Relaxed crystal structures

ScVO4 (Cmcm), relaxed in r2SCAN:
{"group": "Cmcm", "cell": {"a": 5.682, "b": 8.43, "c": 6.518}, "sites": [["Sc", "4a", 0, 0, 0], ["V", "4c", 0, 0.3599, 0.25], ["O", "8f", 0, 0.2449, 0.0433], ["O", "8g", 0.24, 0.9752, 0.25]]}
